Relaxed structures: Fm-3m Ir(100) on Amm2 KNbO3(100)

9 cells of Ir(100) on 4 of KNbO3(100), with [01-1] along [011]; the film is strained by −0.8% and −1.1% in the plane and +0.8% along its normal. The learned potential PET-MAD placed the film on the substrate, for up to three pairs of terminations. DFT then relaxed up to 6 Å on each side of the interface, with the rest of the substrate held and the rest of the film rigid, and the same atoms of each slab alone.

The interface (Ir63K20Nb20O60), relaxed in r2SCAN+rVV10:
163
Lattice="-8.0501 0 0 -0.0258 -8.0501 0 0 0 48" pbc="T T F"
K -3.99 -7.989 7.143
K -8.002 -3.964 7.143
O -5.965 -5.952 7.24
O -1.927 -1.927 7.24
Nb -6.093 -6.073 8.994
Nb -2.054 -2.047 8.994
O -5.958 -8.027 9.119
O -1.975 -7.903 9.134
O -3.893 -5.981 9.135
O -8.043 -5.935 9.115
O -1.92 -4.003 9.119
O -5.987 -3.878 9.134
O -7.905 -1.956 9.135
O -4.005 -1.91 9.115
Nb -2.031 -6.039 9.406
Nb -6.043 -2.014 9.406
K -8.072 -8.049 11.201
K -4.042 -8.042 11.228
O -1.965 -5.973 11.248
K -8.054 -4.017 11.228
K -4.034 -4.024 11.201
O -5.977 -1.948 11.248
O -5.99 -5.972 11.305
O -1.952 -1.947 11.305
O -6.017 -7.986 13.248
O -1.992 -7.986 13.248
Nb -6.124 -6.105 13.248
Nb -2.099 -6.105 13.248
O -8.005 -5.991 13.248
O -3.98 -5.991 13.248
O -6.004 -3.961 13.248
O -1.979 -3.961 13.248
Nb -6.112 -2.08 13.248
Nb -2.086 -2.08 13.248
O -7.992 -1.966 13.248
O -3.967 -1.966 13.248
O -5.995 -5.976 15.231
O -1.97 -5.976 15.231
K -4.051 -4.037 15.231
K -0.025 -4.037 15.231
O -5.982 -1.951 15.231
O -1.957 -1.951 15.231
K -4.038 -0.013 15.231
K -0.013 -0.013 15.231
O -6.017 -7.986 17.214
O -1.992 -7.986 17.214
Nb -6.124 -6.105 17.214
Nb -2.099 -6.105 17.214
O -8.005 -5.991 17.214
O -3.98 -5.991 17.214
O -6.004 -3.961 17.214
O -1.979 -3.961 17.214
Nb -6.112 -2.08 17.214
Nb -2.086 -2.08 17.214
O -7.992 -1.966 17.214
O -3.967 -1.966 17.214
O -5.995 -5.976 19.197
O -1.97 -5.976 19.197
K -4.051 -4.037 19.197
K -0.025 -4.037 19.197
O -5.982 -1.951 19.197
O -1.957 -1.951 19.197
K -4.038 -0.013 19.197
K -0.013 -0.013 19.197
O -6.017 -7.986 21.179
O -1.992 -7.986 21.179
Nb -6.124 -6.105 21.179
Nb -2.099 -6.105 21.179
O -8.005 -5.991 21.179
O -3.98 -5.991 21.179
O -6.004 -3.961 21.179
O -1.979 -3.961 21.179
Nb -6.112 -2.08 21.179
Nb -2.086 -2.08 21.179
O -7.992 -1.966 21.179
O -3.967 -1.966 21.179
K -8.072 -8.045 23.168
O -5.958 -6.019 23.168
O -1.966 -5.973 23.168
K -8.059 -4.021 23.214
K -4.033 -4.022 23.168
O -5.997 -1.966 23.158
O -1.999 -1.913 23.168
K -4.027 -0.002 23.224
Nb -6.036 -6.066 25.023
Nb -2.047 -1.992 25.023
O -5.964 -4.014 25.145
O -8.046 -1.926 25.145
O -5.992 -7.956 25.25
O -1.968 -7.984 25.244
O -7.917 -5.994 25.161
O -3.979 -5.967 25.244
O -1.981 -3.873 25.161
O -3.937 -1.941 25.25
Nb -2.027 -6.033 25.318
Nb -6.107 -2.075 25.318
K -8.026 -8.009 26.849
K -3.996 -3.975 26.849
O -1.773 -5.78 27.144
O -6.23 -2.198 27.166
Ir -1.346 -5.354 29.147
Ir -6.621 -2.588 29.161
Ir -6.631 -5.351 29.342
Ir -1.335 -2.589 29.342
Ir -6.643 -7.959 29.448
Ir -3.996 -7.995 29.421
Ir -1.348 -8.03 29.448
Ir -4.022 -5.347 29.448
Ir -3.942 -2.593 29.448
Ir -8.007 -3.97 31.112
Ir -8.039 -6.627 31.219
Ir -2.615 -3.992 31.219
Ir -5.35 -3.948 31.22
Ir -7.978 -1.312 31.22
Ir -5.335 -6.651 31.285
Ir -2.638 -6.642 31.27
Ir -5.327 -1.298 31.272
Ir -2.63 -1.289 31.285
Ir -6.694 -7.989 33.185
Ir -3.995 -7.995 33.198
Ir -1.298 -8 33.185
Ir -6.681 -5.301 33.177
Ir -3.992 -5.297 33.185
Ir -1.294 -5.302 33.172
Ir -6.671 -2.638 33.173
Ir -3.973 -2.643 33.185
Ir -1.285 -2.639 33.177
Ir -8.017 -6.653 35.131
Ir -5.333 -6.653 35.131
Ir -2.65 -6.653 35.131
Ir -8.008 -3.97 35.131
Ir -5.325 -3.97 35.131
Ir -2.641 -3.97 35.131
Ir -7.999 -1.286 35.131
Ir -5.316 -1.286 35.131
Ir -2.632 -1.286 35.131
Ir -6.678 -7.996 37.075
Ir -3.995 -7.996 37.075
Ir -1.311 -7.996 37.075
Ir -6.669 -5.313 37.075
Ir -3.986 -5.313 37.075
Ir -1.303 -5.313 37.075
Ir -6.661 -2.63 37.075
Ir -3.977 -2.63 37.075
Ir -1.294 -2.63 37.075
Ir -8.013 -6.657 39.014
Ir -5.33 -6.657 39.014
Ir -2.647 -6.657 39.014
Ir -8.005 -3.973 39.014
Ir -5.321 -3.973 39.014
Ir -2.638 -3.973 39.014
Ir -7.996 -1.29 39.014
Ir -5.313 -1.29 39.014
Ir -2.629 -1.29 39.014
Ir -6.674 -8.001 40.86
Ir -3.99 -8.001 40.86
Ir -1.307 -8.001 40.86
Ir -6.665 -5.317 40.86
Ir -3.982 -5.317 40.86
Ir -1.298 -5.317 40.86
Ir -6.657 -2.634 40.86
Ir -3.973 -2.634 40.86
Ir -1.29 -2.634 40.86

The strained slab of Fm-3m Ir(100) alone (Ir63), relaxed in r2SCAN+rVV10:
63
Lattice="-8.0501 0 0 -0.0258 -8.0501 0 0 0 25.6" pbc="T T F"
Ir -6.68 -7.992 7.042
Ir -3.996 -7.992 7.042
Ir -1.313 -7.992 7.042
Ir -6.671 -5.309 7.042
Ir -3.988 -5.309 7.042
Ir -1.304 -5.309 7.042
Ir -6.662 -2.626 7.042
Ir -3.979 -2.626 7.042
Ir -1.295 -2.626 7.042
Ir -8.017 -6.65 8.906
Ir -5.334 -6.65 8.906
Ir -2.65 -6.65 8.906
Ir -8.008 -3.967 8.906
Ir -5.325 -3.967 8.906
Ir -2.642 -3.967 8.906
Ir -8 -1.284 8.906
Ir -5.316 -1.283 8.906
Ir -2.633 -1.284 8.906
Ir -6.68 -7.992 10.846
Ir -3.996 -7.992 10.846
Ir -1.313 -7.992 10.846
Ir -6.671 -5.308 10.846
Ir -3.988 -5.308 10.846
Ir -1.304 -5.308 10.846
Ir -6.662 -2.625 10.846
Ir -3.979 -2.625 10.846
Ir -1.296 -2.625 10.846
Ir -8.018 -6.649 12.8
Ir -5.335 -6.649 12.8
Ir -2.651 -6.649 12.8
Ir -8.009 -3.966 12.8
Ir -5.326 -3.966 12.8
Ir -2.643 -3.966 12.8
Ir -8.001 -1.282 12.8
Ir -5.317 -1.282 12.8
Ir -2.634 -1.282 12.8
Ir -6.679 -7.992 14.744
Ir -3.996 -7.992 14.744
Ir -1.313 -7.992 14.744
Ir -6.671 -5.309 14.744
Ir -3.987 -5.309 14.744
Ir -1.304 -5.309 14.744
Ir -6.662 -2.626 14.744
Ir -3.979 -2.626 14.744
Ir -1.295 -2.626 14.744
Ir -8.015 -6.653 16.683
Ir -5.331 -6.653 16.683
Ir -2.648 -6.653 16.683
Ir -8.006 -3.97 16.683
Ir -5.323 -3.97 16.683
Ir -2.639 -3.97 16.683
Ir -7.998 -1.286 16.683
Ir -5.314 -1.286 16.683
Ir -2.631 -1.286 16.683
Ir -6.675 -7.997 18.529
Ir -3.992 -7.997 18.529
Ir -1.308 -7.997 18.529
Ir -6.667 -5.313 18.529
Ir -3.983 -5.313 18.529
Ir -1.3 -5.313 18.529
Ir -6.658 -2.63 18.529
Ir -3.974 -2.63 18.529
Ir -1.291 -2.63 18.529
